Relaxed structures from a DFT study of C on Hf's site in HfZrO4 (P-1)

They can include metastable forms and reference structures, such as a clean host or a free molecule. Learned potentials proposed many of the starting structures, and made any amorphous part.

A periodic cell (CHf11O48Zr12, charge +2), relaxed in HSE06:
72
Lattice="-6.0065 5.1987 -5.2178 -6.0416 -5.2094 -5.2139 -3.3502 0.0228 10.493" pbc="T T T"
O -8.586 -0.818 -7.091
Zr -10.261 0.198 -6.68
Hf -7.364 2.8 -6.312
Hf -7.316 -2.373 -6.234
O -9.084 1.718 -6.022
O -6.442 -4.044 -5.29
O -10.955 -1.216 -5.315
O -6.287 1.35 -5.072
O -11.395 1.294 -5.045
O -8.205 -1.659 -4.451
O -8.128 3.534 -4.458
Hf -9.886 -2.765 -4.083
Hf -9.809 2.416 -4.149
Zr -6.987 -0.214 -3.762
Zr -12.09 -0.184 -3.613
O -8.634 0.895 -3.425
O -5.521 -2.405 -2.785
O -10.5 -1.299 -2.676
O -5.344 3.943 -2.729
O -5.884 -3.793 -2.456
O -5.77 1.327 -2.464
O -10.898 1.382 -2.458
O -2.525 -0.851 -1.816
O -7.544 -0.825 -1.82
O -7.66 4.361 -1.83
O -12.815 -0.847 -1.726
Zr -9.321 0.228 -1.491
Zr -14.605 0.179 -1.442
Zr -4.167 0.321 -1.439
Hf -6.481 2.87 -1.085
Hf -6.535 -2.396 -0.944
O -8.189 1.773 -0.778
O -3.094 1.81 -0.808
O -8.196 -3.523 -0.676
O -4.929 -1.206 -0.151
O -9.996 -1.27 -0.073
O -10.468 1.255 0.146
O -5.389 1.339 0.17
O -7.251 3.571 0.812
O -12.328 -1.712 0.886
O -7.262 -1.656 0.874
Hf -8.92 2.4 1.131
Hf -8.963 -2.821 1.158
Zr -0.926 -0.162 1.433
Zr -6.054 -0.155 1.545
Zr -11.046 -0.272 1.559
O -12.871 1.05 1.709
O -2.631 0.956 1.827
O -7.745 0.925 1.867
O -7.698 -4.16 2.054
O -4.452 -1.303 2.487
O -9.581 -1.356 2.559
O -9.567 3.897 2.551
O -10.135 -3.87 2.696
O -10.064 1.356 2.77
O -4.941 1.381 2.77
O -6.765 -0.891 3.512
Zr -3.347 0.263 3.707
Zr -8.486 0.262 3.805
Hf -5.474 -2.327 4.053
Hf -5.588 2.844 4.19
O -7.295 1.76 4.497
O -7.184 -3.535 4.807
O -4.114 -1.239 5.15
O -9.286 -1.089 5.127
O -9.113 3.915 5.165
O -4.489 1.293 5.37
C -6.861 -3.243 6.033
O -6.326 -2.093 6.17
Hf -8.049 2.43 6.376
Zr -5.14 -0.134 6.821
O -6.937 0.756 7.02

A periodic cell (CHf11O48Zr12, charge +1, net moment 1 μB), relaxed in HSE06:
72
Lattice="-6.0065 5.1987 -5.2178 -6.0416 -5.2094 -5.2139 -3.3502 0.0228 10.493" pbc="T T T"
O -8.59 -0.832 -7.124
Zr -10.325 0.203 -6.671
Hf -7.372 -2.386 -6.266
Hf -7.376 2.822 -6.289
O -9.079 1.717 -6.013
O -6.434 -4.031 -5.29
O -10.987 -1.245 -5.307
O -6.266 1.346 -5.1
O -11.361 1.279 -4.994
O -8.209 -1.668 -4.467
O -8.088 3.539 -4.44
Hf -9.875 -2.803 -4.123
Hf -9.761 2.419 -4.125
Zr -6.945 -0.209 -3.812
Zr -12.087 -0.205 -3.61
O -8.617 0.897 -3.376
O -10.5 -1.324 -2.692
O -5.313 3.896 -2.724
O -5.562 -1.252 -2.595
O -5.805 1.403 -2.488
O -10.898 1.365 -2.431
O -5.891 -3.995 -2.317
O -7.565 -0.916 -1.816
O -2.561 -0.869 -1.836
O -7.709 4.284 -1.829
O -12.811 -0.855 -1.724
Zr -9.328 0.224 -1.493
Zr -4.271 0.249 -1.486
Zr -14.607 0.181 -1.44
Hf -6.487 2.854 -1.093
Hf -6.443 -2.483 -1.02
O -3.123 1.775 -0.829
O -8.163 -3.545 -0.69
O -8.185 1.729 -0.746
O -9.991 -1.278 -0.09
O -4.891 -1.263 -0.083
O -5.409 1.283 0.146
O -10.481 1.254 0.153
O -7.225 -1.711 0.833
O -7.266 3.556 0.832
O -12.322 -1.718 0.86
Hf -8.931 -2.824 1.126
Hf -8.925 2.385 1.143
Zr -6.05 -0.205 1.533
Zr -0.844 -0.106 1.509
Zr -11.058 -0.287 1.563
O -12.885 1.055 1.704
O -2.603 0.962 1.849
O -7.75 0.889 1.85
O -7.702 -4.177 2.049
O -9.578 -1.366 2.525
O -4.445 -1.319 2.513
O -9.578 3.898 2.57
O -10.138 -3.872 2.687
O -4.938 1.359 2.749
O -10.062 1.362 2.768
O -6.774 -0.922 3.493
Zr -3.338 0.255 3.703
Zr -8.489 0.255 3.781
Hf -5.47 -2.335 4.061
Hf -5.581 2.827 4.17
O -7.285 1.745 4.471
O -7.178 -3.553 4.79
O -9.302 -1.11 5.073
O -4.127 -1.247 5.174
O -9.09 3.93 5.176
O -4.475 1.29 5.353
C -6.872 -3.251 6.019
O -6.376 -2.084 6.161
Hf -8.047 2.435 6.373
Zr -5.146 -0.122 6.83
O -6.924 0.788 7.007

A periodic cell (CHf11O48Zr12), relaxed in HSE06:
72
Lattice="-6.0065 5.1987 -5.2178 -6.0416 -5.2094 -5.2139 -3.3502 0.0228 10.493" pbc="T T T"
O -8.602 -0.823 -7.125
Zr -10.347 0.226 -6.675
Hf -7.393 -2.384 -6.264
Hf -7.363 2.811 -6.275
O -9.079 1.725 -6.018
O -6.441 -4.039 -5.294
O -10.992 -1.241 -5.317
O -6.254 1.321 -5.08
O -11.359 1.286 -5.01
O -8.194 -1.693 -4.455
O -8.081 3.527 -4.433
Hf -9.868 -2.809 -4.138
Hf -9.753 2.394 -4.117
Zr -6.875 -0.287 -3.7
Zr -12.092 -0.192 -3.628
O -8.596 0.898 -3.367
O -10.543 -1.328 -2.712
O -5.315 3.899 -2.725
O -5.435 -1.222 -2.57
O -5.806 1.406 -2.484
O -10.919 1.368 -2.445
O -5.913 -3.984 -2.329
O -7.774 -1.006 -1.839
O -2.512 -0.856 -1.823
O -7.707 4.276 -1.828
O -12.822 -0.844 -1.726
Zr -9.333 0.202 -1.511
Zr -4.288 0.182 -1.519
Zr -14.613 0.187 -1.442
Hf -6.423 -2.378 -1.095
Hf -6.486 2.845 -1.091
O -3.134 1.782 -0.835
O -8.14 -3.547 -0.694
O -8.184 1.719 -0.736
O -10.028 -1.281 -0.084
O -4.878 -1.261 -0.05
O -5.419 1.274 0.146
O -10.492 1.264 0.167
O -7.232 -1.665 0.795
O -7.271 3.56 0.828
O -12.343 -1.705 0.854
Hf -8.914 -2.81 1.1
Hf -8.92 2.373 1.147
Zr -6.038 -0.203 1.544
Zr -0.844 -0.109 1.508
Zr -11.069 -0.287 1.562
O -12.891 1.077 1.715
O -2.607 0.949 1.843
O -7.743 0.895 1.869
O -7.698 -4.156 2.053
O -9.58 -1.356 2.517
O -4.436 -1.325 2.524
O -9.555 3.893 2.568
O -10.125 -3.866 2.68
O -10.062 1.357 2.78
O -4.933 1.356 2.755
O -6.774 -0.933 3.496
Zr -3.321 0.27 3.711
Zr -8.502 0.241 3.8
Hf -5.457 -2.336 4.065
Hf -5.592 2.834 4.163
O -7.287 1.741 4.471
O -7.183 -3.539 4.8
O -9.303 -1.131 5.078
O -4.114 -1.24 5.176
O -9.086 3.926 5.177
O -4.466 1.296 5.351
C -6.872 -3.232 6.027
O -6.355 -2.073 6.159
Hf -8.052 2.424 6.378
Zr -5.13 -0.119 6.837
O -6.893 0.807 6.998

A periodic cell (CHf11O48Zr12, charge -1, net moment 1 μB), relaxed in HSE06:
72
Lattice="-6.0065 5.1987 -5.2178 -6.0416 -5.2094 -5.2139 -3.3502 0.0228 10.493" pbc="T T T"
O -8.599 -0.838 -7.118
Zr -10.315 0.267 -6.727
Hf -7.389 -2.384 -6.285
Hf -7.343 2.822 -6.28
O -9.06 1.734 -6.002
O -6.465 -4.036 -5.288
O -10.978 -1.228 -5.333
O -6.253 1.323 -5.076
O -11.35 1.3 -5.016
O -8.189 -1.699 -4.455
O -8.076 3.53 -4.43
Hf -9.865 -2.808 -4.144
Hf -9.754 2.399 -4.105
Zr -6.877 -0.292 -3.702
Zr -12.076 -0.19 -3.64
O -8.591 0.902 -3.363
O -10.536 -1.333 -2.724
O -5.314 3.905 -2.739
O -5.445 -1.213 -2.557
O -5.805 1.413 -2.483
O -10.919 1.351 -2.434
O -5.93 -3.974 -2.331
O -7.783 -1.015 -1.844
O -12.823 -0.866 -1.751
O -2.52 -0.862 -1.815
O -7.704 4.276 -1.831
Zr -9.33 0.207 -1.503
Zr -4.29 0.189 -1.516
Hf -6.438 -2.38 -1.087
Hf -6.471 2.86 -1.095
O -3.135 1.786 -0.84
O -8.159 -3.55 -0.696
O -8.154 1.711 -0.74
O -10.043 -1.291 -0.099
O -4.881 -1.263 -0.045
O -5.41 1.271 0.147
O -10.441 1.248 0.162
O -12.348 -1.711 0.845
O -7.247 -1.667 0.793
O -7.256 3.561 0.818
Hf -8.946 -2.819 1.105
Hf -8.911 2.379 1.144
Zr -11.108 -0.251 1.548
Zr -0.844 -0.102 1.504
Zr -6.037 -0.221 1.554
O -2.619 0.939 1.836
O -12.809 1.062 1.772
O -7.727 0.902 1.87
O -7.69 -4.155 2.033
O -9.588 -1.348 2.507
O -4.449 -1.339 2.531
O -9.556 3.893 2.56
O -10.117 -3.866 2.683
O -10.041 1.363 2.787
O -4.935 1.353 2.755
O -6.778 -0.936 3.493
Zr -3.337 0.249 3.714
Zr -8.572 -4.957 3.794
Zr -8.502 0.235 3.789
Hf -5.503 -2.38 4.128
Hf -5.595 2.831 4.156
O -7.288 1.733 4.474
O -7.167 -3.572 4.797
O -9.312 -1.126 5.07
O -4.072 -1.259 5.153
O -9.079 3.939 5.168
O -4.483 1.269 5.354
C -7.1 -3.135 6.123
O -6.259 -2.048 6.143
Hf -8.05 2.422 6.376
Zr -5.162 -0.195 6.816
O -6.891 0.818 7.015

A periodic cell (CHf11O48Zr12, charge -2), relaxed in HSE06:
72
Lattice="-6.0065 5.1987 -5.2178 -6.0416 -5.2094 -5.2139 -3.3502 0.0228 10.493" pbc="T T T"
O -8.592 -0.839 -7.104
Zr -10.313 0.262 -6.705
Hf -7.362 -2.393 -6.27
Hf -7.324 2.837 -6.272
O -9.052 1.74 -5.992
O -6.505 -4.042 -5.282
O -10.973 -1.234 -5.33
O -6.244 1.341 -5.069
O -11.347 1.294 -5.024
O -8.172 -1.715 -4.429
O -8.062 3.519 -4.41
Hf -9.853 -2.825 -4.139
Hf -9.761 2.403 -4.095
Zr -6.875 -0.278 -3.695
Zr -12.08 -0.218 -3.666
O -8.586 0.894 -3.377
O -10.507 -1.355 -2.723
O -5.298 3.916 -2.734
O -5.466 -1.174 -2.513
O -10.915 1.334 -2.465
O -5.798 1.426 -2.489
O -5.938 -3.987 -2.305
O -7.78 -0.991 -1.823
O -12.807 -0.903 -1.795
O -2.512 -0.844 -1.792
O -7.695 4.286 -1.805
Zr -9.346 0.204 -1.514
Zr -4.278 0.196 -1.51
Hf -6.447 -2.383 -1.084
Hf -6.476 2.846 -1.095
O -8.215 -3.493 -0.776
O -8.168 1.713 -0.766
O -3.138 1.811 -0.849
O -10.041 -1.294 -0.096
O -4.873 -1.268 -0.032
O -10.451 1.222 0.142
O -5.403 1.257 0.143
O -12.352 -1.671 0.839
O -7.221 -1.722 0.832
O -7.219 3.473 0.82
Hf -8.949 -2.834 1.084
Hf -8.932 2.385 1.129
Zr -0.835 -0.094 1.497
Zr -11.089 -0.245 1.57
Zr -6.033 -0.226 1.57
O -7.801 -4.359 1.784
O -7.745 0.875 1.845
O -2.641 0.896 1.816
O -12.739 1.148 1.853
O -4.467 -1.359 2.543
O -9.576 -1.346 2.504
O -9.57 3.859 2.554
O -10.107 -3.842 2.682
O -4.942 1.345 2.75
O -10.032 1.356 2.792
O -6.746 -0.857 3.532
Zr -3.359 0.216 3.721
Zr -8.52 -4.916 3.774
Zr -8.486 0.245 3.789
Hf -5.583 2.835 4.148
Hf -5.614 -2.458 4.153
O -7.243 -3.537 4.276
O -7.288 1.756 4.474
O -9.325 -1.093 5.071
O -4.064 -1.258 5.17
O -9.066 3.956 5.174
O -4.5 1.267 5.349
O -6.151 -2.088 6.257
Hf -8.039 2.434 6.377
C -7.201 -2.891 6.608
Zr -5.121 -0.195 6.819
O -6.883 0.814 7.01

A periodic cell (CHf11O48Zr12, charge +4), relaxed in DD-RSH-CAM:
72
Lattice="-6.0065 5.1987 -5.2178 -6.0416 -5.2094 -5.2139 -3.3502 0.0228 10.493" pbc="T T T"
O -8.639 -0.853 -7.165
Zr -10.381 0.239 -6.661
Hf -7.514 -2.253 -6.349
Hf -7.403 2.8 -6.318
O -9.063 1.654 -6.001
O -10.95 -1.255 -5.297
O -6.227 1.264 -5.123
O -11.367 1.295 -5.001
O -5.583 -4.142 -4.8
O -8.14 -1.6 -4.531
O -8.172 3.592 -4.52
Hf -9.805 2.43 -4.158
Hf -9.807 -2.799 -4.064
Zr -12.026 -0.216 -3.66
Zr -7.016 -0.091 -3.69
O -8.605 1.011 -3.308
O -5.326 -1.265 -2.998
O -10.449 -1.329 -2.675
O -5.361 3.848 -2.692
O -5.77 1.334 -2.457
O -10.896 1.34 -2.445
O -5.969 -4.019 -2.244
O -2.606 -0.999 -2.015
O -7.606 -0.908 -1.855
O -12.77 -0.924 -1.804
O -7.764 4.204 -1.834
Zr -14.471 0.032 -1.532
Zr -9.32 0.223 -1.461
Zr -4.202 0.245 -1.512
Hf -6.521 -2.461 -1.053
Hf -11.548 -2.369 -1.004
Hf -6.464 2.809 -1.04
O -8.138 1.677 -0.676
O -2.947 1.66 -0.733
O -8.182 -3.524 -0.63
O -4.944 -1.258 -0.22
O -9.989 -1.22 -0.021
O -10.487 1.322 0.152
O -5.298 1.308 0.177
O -7.209 -1.659 0.829
O -12.377 -1.588 0.801
O -7.273 3.593 0.783
Hf -8.91 2.401 1.137
Hf -8.855 -2.753 1.211
Zr -11.073 -0.198 1.53
Zr -6.014 -0.179 1.524
Zr -0.918 -0.248 1.648
O -13.029 1.033 1.665
O -7.675 0.961 1.914
O -2.529 0.999 1.937
O -7.676 -4.211 2.008
O -4.474 -1.32 2.487
O -9.531 3.927 2.544
O -9.61 -1.295 2.612
O -10.031 1.385 2.747
O -4.877 1.346 2.808
O -10.044 -3.856 2.93
O -6.796 -0.961 3.499
Zr -8.383 0.327 3.74
Zr -3.337 0.274 3.762
Hf -5.476 -2.391 4.028
O -7.212 1.738 4.524
O -7.118 -3.568 4.758
O -9.185 3.895 5.147
O -4.315 -1.227 5.24
O -9.032 -1.242 5.272
O -4.41 1.379 5.46
C -7.685 -3.895 5.855
O -8.113 -1.611 6.278
Hf -8.029 2.448 6.355
Zr -5.045 0.018 6.908
O -6.786 0.982 7.115

A periodic cell (CHf11O48Zr12, charge +3, net moment 1 μB), relaxed in DD-RSH-CAM:
72
Lattice="-6.0065 5.1987 -5.2178 -6.0416 -5.2094 -5.2139 -3.3502 0.0228 10.493" pbc="T T T"
O -8.57 -0.856 -7.088
Zr -10.2 0.107 -6.663
Hf -7.388 2.798 -6.341
Hf -7.295 -2.388 -6.199
O -9.093 1.687 -6.023
O -6.419 -4.049 -5.261
O -10.949 -1.232 -5.31
O -11.418 1.306 -5.056
O -6.287 1.386 -5.089
O -8.173 3.54 -4.502
O -8.196 -1.634 -4.447
Hf -9.855 2.424 -4.166
Hf -9.86 -2.763 -4.068
Zr -7.033 -0.107 -3.797
Zr -12.104 -0.178 -3.608
O -8.664 0.94 -3.408
O -5.464 -2.562 -2.885
O -10.504 -1.289 -2.676
O -5.348 3.982 -2.736
O -5.763 1.356 -2.473
O -5.91 -3.706 -2.447
O -10.9 1.381 -2.449
O -2.571 -0.871 -1.851
O -7.508 -0.847 -1.882
O -7.682 4.323 -1.868
O -12.838 -0.884 -1.762
Zr -9.337 0.231 -1.485
Zr -14.608 0.161 -1.444
Zr -4.155 0.363 -1.432
Hf -6.493 2.869 -1.076
Hf -6.598 -2.341 -0.854
O -8.16 1.731 -0.756
O -3.059 1.803 -0.766
O -8.188 -3.544 -0.638
O -4.955 -1.205 -0.188
O -9.995 -1.272 -0.068
O -10.437 1.244 0.146
O -5.363 1.346 0.181
O -7.263 3.595 0.779
O -12.335 -1.679 0.863
O -7.28 -1.631 0.882
Hf -8.915 2.404 1.127
Hf -8.983 -2.839 1.188
Zr -0.972 -0.228 1.405
Zr -11.027 -0.275 1.554
Zr -6.051 -0.109 1.569
O -12.841 1.049 1.709
O -7.726 0.957 1.896
O -2.594 0.971 1.862
O -7.692 -4.152 2.073
O -4.477 -1.295 2.469
O -9.591 3.894 2.543
O -9.587 -1.372 2.576
O -10.128 -3.887 2.71
O -10.054 1.345 2.767
O -4.917 1.38 2.784
O -6.771 -0.885 3.506
Zr -3.339 0.255 3.715
Zr -8.479 0.266 3.808
Hf -5.488 -2.321 4.043
Hf -5.589 2.848 4.192
O -7.283 1.743 4.527
O -7.14 -3.59 4.813
O -4.127 -1.241 5.136
O -9.296 -1.06 5.154
O -9.144 3.907 5.156
O -4.483 1.298 5.383
C -6.825 -3.281 6.012
O -6.324 -2.127 6.145
Hf -8.035 2.452 6.365
Zr -5.144 -0.125 6.825
O -6.907 0.824 7.061

A periodic cell (CHf11O48Zr12, charge +2), relaxed in DD-RSH-CAM:
72
Lattice="-6.0065 5.1987 -5.2178 -6.0416 -5.2094 -5.2139 -3.3502 0.0228 10.493" pbc="T T T"
O -8.596 -0.833 -7.111
Zr -10.251 0.188 -6.676
Hf -7.372 2.808 -6.309
Hf -7.327 -2.375 -6.233
O -9.074 1.703 -6.003
O -6.441 -4.043 -5.294
O -10.965 -1.218 -5.323
O -6.28 1.363 -5.068
O -11.386 1.303 -5.034
O -8.219 -1.64 -4.466
O -8.146 3.555 -4.474
Hf -9.882 -2.768 -4.08
Hf -9.815 2.424 -4.148
Zr -7.013 -0.193 -3.772
Zr -12.095 -0.179 -3.612
O -8.632 0.921 -3.403
O -5.533 -2.465 -2.768
O -10.512 -1.294 -2.686
O -5.36 3.941 -2.733
O -5.754 1.324 -2.459
O -5.874 -3.832 -2.434
O -10.885 1.383 -2.443
O -7.687 4.327 -1.853
O -12.831 -0.869 -1.754
O -2.535 -0.857 -1.837
O -7.552 -0.845 -1.848
Zr -9.318 0.225 -1.485
Zr -14.609 0.173 -1.447
Zr -4.158 0.33 -1.431
Hf -6.485 2.87 -1.086
Hf -6.541 -2.406 -0.948
O -8.169 1.746 -0.755
O -3.082 1.8 -0.784
O -8.182 -3.549 -0.657
O -4.944 -1.206 -0.165
O -10.01 -1.271 -0.077
O -10.443 1.252 0.155
O -5.376 1.34 0.177
O -7.258 3.589 0.791
O -12.343 -1.689 0.861
O -7.271 -1.638 0.853
Hf -8.912 2.4 1.132
Hf -8.955 -2.819 1.157
Zr -0.933 -0.163 1.435
Zr -6.062 -0.15 1.541
Zr -11.051 -0.274 1.558
O -12.831 1.076 1.719
O -7.732 0.944 1.885
O -2.611 0.975 1.851
O -7.686 -4.147 2.069
O -4.474 -1.299 2.479
O -9.574 3.904 2.546
O -9.597 -1.364 2.554
O -10.123 -3.873 2.692
O -10.046 1.359 2.779
O -4.927 1.381 2.778
O -6.779 -0.902 3.493
Zr -3.344 0.262 3.706
Zr -8.485 0.265 3.801
Hf -5.483 -2.324 4.051
Hf -5.593 2.846 4.187
O -7.288 1.741 4.518
O -7.159 -3.567 4.829
O -4.127 -1.236 5.143
O -9.316 -1.073 5.116
O -9.126 3.917 5.165
O -4.477 1.301 5.371
C -6.838 -3.251 6.029
O -6.325 -2.099 6.146
Hf -8.048 2.435 6.375
Zr -5.134 -0.119 6.824
O -6.905 0.806 7.051

A periodic cell (CHf11O48Zr12, charge +1, net moment 1 μB), relaxed in DD-RSH-CAM:
72
Lattice="-6.0065 5.1987 -5.2178 -6.0416 -5.2094 -5.2139 -3.3502 0.0228 10.493" pbc="T T T"
O -8.605 -0.846 -7.139
Zr -10.325 0.203 -6.669
Hf -7.38 -2.388 -6.269
Hf -7.378 2.824 -6.285
O -9.069 1.703 -5.995
O -6.429 -4.03 -5.291
O -10.994 -1.245 -5.317
O -6.262 1.349 -5.083
O -11.358 1.286 -4.989
O -8.22 -1.66 -4.477
O -8.106 3.554 -4.455
Hf -9.876 -2.806 -4.114
Hf -9.771 2.421 -4.126
Zr -6.965 -0.209 -3.804
Zr -12.093 -0.201 -3.612
O -8.615 0.911 -3.365
O -10.515 -1.321 -2.7
O -5.33 3.903 -2.729
O -5.526 -1.266 -2.628
O -5.783 1.398 -2.471
O -10.89 1.364 -2.423
O -5.889 -3.999 -2.308
O -2.565 -0.883 -1.854
O -12.83 -0.879 -1.753
O -7.572 -0.901 -1.833
O -7.723 4.269 -1.85
Zr -9.32 0.219 -1.489
Zr -4.256 0.255 -1.48
Zr -14.614 0.172 -1.443
Hf -6.494 2.855 -1.095
Hf -6.46 -2.473 -1.024
O -3.11 1.759 -0.803
O -8.156 -3.558 -0.674
O -8.174 1.716 -0.732
O -10.007 -1.281 -0.095
O -4.911 -1.26 -0.094
O -10.458 1.252 0.166
O -5.394 1.284 0.158
O -12.337 -1.699 0.839
O -7.24 -1.693 0.813
O -7.275 3.573 0.811
Hf -8.931 -2.824 1.129
Hf -8.919 2.383 1.145
Zr -6.059 -0.204 1.532
Zr -0.853 -0.106 1.51
Zr -11.062 -0.291 1.562
O -12.85 1.078 1.711
O -7.737 0.905 1.868
O -2.589 0.981 1.871
O -7.693 -4.164 2.065
O -9.594 -1.373 2.52
O -4.463 -1.315 2.506
O -9.584 3.902 2.564
O -10.129 -3.88 2.683
O -10.043 1.359 2.78
O -4.925 1.355 2.76
O -6.785 -0.936 3.476
Zr -3.335 0.255 3.704
Zr -8.485 0.256 3.78
Hf -5.474 -2.338 4.057
Hf -5.587 2.829 4.17
O -7.278 1.725 4.497
O -7.151 -3.59 4.807
O -9.333 -1.096 5.06
O -4.136 -1.245 5.164
O -9.101 3.928 5.177
O -4.466 1.294 5.356
C -6.85 -3.263 6.01
O -6.374 -2.093 6.13
Hf -8.048 2.437 6.379
Zr -5.142 -0.117 6.835
O -6.899 0.822 7.037

A periodic cell (CHf11O48Zr12), relaxed in DD-RSH-CAM:
72
Lattice="-6.0065 5.1987 -5.2178 -6.0416 -5.2094 -5.2139 -3.3502 0.0228 10.493" pbc="T T T"
O -8.613 -0.837 -7.139
Zr -10.343 0.224 -6.673
Hf -7.403 -2.388 -6.263
Hf -7.366 2.812 -6.272
O -9.07 1.713 -5.999
O -6.436 -4.04 -5.296
O -10.997 -1.242 -5.329
O -6.246 1.324 -5.072
O -11.346 1.284 -5.003
O -8.199 -1.686 -4.465
O -8.092 3.539 -4.444
Hf -9.865 -2.812 -4.133
Hf -9.757 2.397 -4.113
Zr -6.89 -0.283 -3.699
Zr -12.097 -0.191 -3.63
O -8.587 0.911 -3.35
O -10.558 -1.325 -2.721
O -5.328 3.912 -2.734
O -5.459 -1.202 -2.562
O -5.79 1.415 -2.477
O -10.907 1.366 -2.434
O -5.902 -3.983 -2.321
O -7.797 -1.022 -1.856
O -12.838 -0.866 -1.753
O -2.522 -0.873 -1.844
O -7.716 4.265 -1.844
Zr -9.332 0.2 -1.507
Zr -4.287 0.18 -1.52
Zr -14.616 0.18 -1.448
Hf -6.436 -2.375 -1.094
Hf -6.49 2.846 -1.095
O -3.126 1.768 -0.815
O -8.134 -3.559 -0.678
O -8.17 1.703 -0.724
O -10.043 -1.279 -0.087
O -4.89 -1.268 -0.053
O -10.468 1.261 0.176
O -5.407 1.273 0.155
O -12.355 -1.688 0.835
O -7.24 -1.651 0.779
O -7.277 3.574 0.809
Hf -8.911 -2.808 1.101
Hf -8.912 2.373 1.147
Zr -6.044 -0.201 1.544
Zr -0.852 -0.105 1.513
Zr -11.072 -0.29 1.563
O -12.851 1.099 1.717
O -7.73 0.91 1.885
O -2.595 0.963 1.863
O -7.689 -4.147 2.062
O -9.595 -1.365 2.512
O -4.451 -1.322 2.521
O -9.563 3.899 2.564
O -10.12 -3.876 2.678
O -10.042 1.357 2.789
O -4.917 1.354 2.763
O -6.785 -0.945 3.479
Zr -3.313 0.271 3.716
Zr -8.498 0.244 3.798
Hf -5.462 -2.334 4.064
Hf -5.596 2.835 4.162
O -7.277 1.723 4.492
O -7.154 -3.576 4.816
O -9.333 -1.114 5.068
O -4.125 -1.237 5.169
O -9.097 3.927 5.176
O -4.456 1.304 5.353
C -6.848 -3.245 6.016
O -6.354 -2.086 6.129
Hf -8.053 2.428 6.379
Zr -5.128 -0.11 6.838
O -6.88 0.831 7.024

A periodic cell (CHf11O48Zr12, charge -1, net moment 1 μB), relaxed in DD-RSH-CAM:
72
Lattice="-6.0065 5.1987 -5.2178 -6.0416 -5.2094 -5.2139 -3.3502 0.0228 10.493" pbc="T T T"
O -8.609 -0.852 -7.133
Zr -10.311 0.265 -6.726
Hf -7.4 -2.388 -6.286
Hf -7.349 2.823 -6.28
O -9.052 1.719 -5.986
O -6.459 -4.038 -5.291
O -10.986 -1.228 -5.345
O -6.245 1.329 -5.068
O -11.339 1.299 -5.009
O -8.194 -1.692 -4.466
O -8.087 3.543 -4.443
Hf -9.862 -2.811 -4.139
Hf -9.756 2.402 -4.104
Zr -6.893 -0.287 -3.704
Zr -12.082 -0.188 -3.641
O -8.582 0.915 -3.346
O -10.552 -1.333 -2.733
O -5.328 3.916 -2.748
O -5.47 -1.191 -2.55
O -5.786 1.423 -2.476
O -10.907 1.348 -2.424
O -5.92 -3.976 -2.322
O -7.805 -1.031 -1.862
O -12.837 -0.883 -1.774
O -2.53 -0.876 -1.833
O -7.713 4.266 -1.847
Zr -9.329 0.206 -1.498
Zr -4.289 0.188 -1.518
Zr -14.58 0.235 -1.425
Hf -6.448 -2.377 -1.086
Hf -6.476 2.861 -1.097
O -3.126 1.772 -0.821
O -8.152 -3.563 -0.679
O -8.14 1.696 -0.727
O -10.056 -1.292 -0.104
O -4.893 -1.268 -0.05
O -10.416 1.243 0.169
O -5.397 1.27 0.155
O -12.359 -1.694 0.826
O -7.256 -1.652 0.777
O -7.263 3.577 0.801
Hf -8.941 -2.819 1.107
Hf -8.905 2.379 1.143
Zr -11.11 -0.254 1.545
Zr -0.852 -0.1 1.506
Zr -6.041 -0.22 1.553
O -12.778 1.077 1.781
O -7.714 0.917 1.885
O -2.607 0.954 1.856
O -7.68 -4.144 2.047
O -9.602 -1.353 2.501
O -4.464 -1.336 2.525
O -9.569 3.898 2.555
O -10.107 -3.874 2.684
O -4.92 1.35 2.765
O -10.02 1.363 2.795
O -6.79 -0.949 3.476
Zr -3.331 0.25 3.718
Zr -8.498 0.238 3.788
Hf -5.509 -2.38 4.13
Hf -5.6 2.832 4.155
O -7.278 1.715 4.493
O -7.144 -3.602 4.815
O -4.084 -1.254 5.147
O -9.342 -1.109 5.058
O -9.09 3.938 5.163
O -4.471 1.274 5.36
C -7.081 -3.151 6.118
O -6.253 -2.059 6.122
Hf -8.049 2.426 6.377
Zr -5.159 -0.188 6.82
O -6.878 0.837 7.036

A periodic cell (CHf11O48Zr12, charge -2), relaxed in DD-RSH-CAM:
72
Lattice="-6.0065 5.1987 -5.2178 -6.0416 -5.2094 -5.2139 -3.3502 0.0228 10.493" pbc="T T T"
O -8.605 -0.849 -7.12
Zr -10.314 0.259 -6.698
Hf -7.374 -2.398 -6.271
Hf -7.328 2.838 -6.27
O -9.045 1.728 -5.978
O -6.501 -4.04 -5.284
O -10.986 -1.234 -5.336
O -6.237 1.348 -5.062
O -11.336 1.292 -5.017
O -8.176 -1.714 -4.438
O -8.068 3.531 -4.423
Hf -9.852 -2.825 -4.135
Hf -9.762 2.408 -4.096
Zr -6.892 -0.274 -3.7
Zr -12.087 -0.219 -3.668
O -8.581 0.904 -3.365
O -10.523 -1.355 -2.73
O -5.312 3.929 -2.743
O -5.492 -1.147 -2.507
O -10.902 1.332 -2.458
O -5.781 1.44 -2.482
O -5.933 -3.99 -2.297
O -7.801 -1.008 -1.841
O -12.823 -0.926 -1.818
O -2.519 -0.851 -1.803
O -7.705 4.276 -1.822
Zr -9.343 0.204 -1.513
Zr -4.279 0.197 -1.515
Hf -6.458 -2.38 -1.087
Hf -6.483 2.849 -1.099
O -8.211 -3.503 -0.765
O -8.159 1.701 -0.756
O -3.135 1.808 -0.836
O -10.053 -1.297 -0.105
O -4.883 -1.276 -0.041
O -10.429 1.217 0.147
O -5.39 1.253 0.152
O -12.362 -1.658 0.824
O -7.23 -1.708 0.81
O -7.231 3.49 0.801
Hf -8.947 -2.834 1.083
Hf -8.927 2.385 1.128
Zr -0.841 -0.09 1.497
Zr -11.089 -0.252 1.569
Zr -6.035 -0.228 1.567
O -7.79 -4.343 1.799
O -2.633 0.907 1.828
O -7.73 0.889 1.86
O -12.703 1.17 1.878
O -9.59 -1.35 2.494
O -4.477 -1.351 2.533
O -9.582 3.861 2.549
O -10.098 -3.851 2.68
O -4.932 1.34 2.758
O -10.012 1.354 2.799
O -6.763 -0.883 3.514
Zr -3.356 0.214 3.721
Zr -8.516 -4.92 3.772
Zr -8.483 0.248 3.789
Hf -5.59 2.832 4.147
Hf -5.618 -2.465 4.152
O -7.221 -3.574 4.292
O -7.279 1.739 4.493
O -9.355 -1.077 5.057
O -4.076 -1.256 5.162
O -9.073 3.954 5.168
O -4.488 1.269 5.351
O -6.132 -2.102 6.247
Hf -8.041 2.439 6.38
C -7.145 -2.884 6.657
Zr -5.116 -0.186 6.823
O -6.872 0.825 7.026
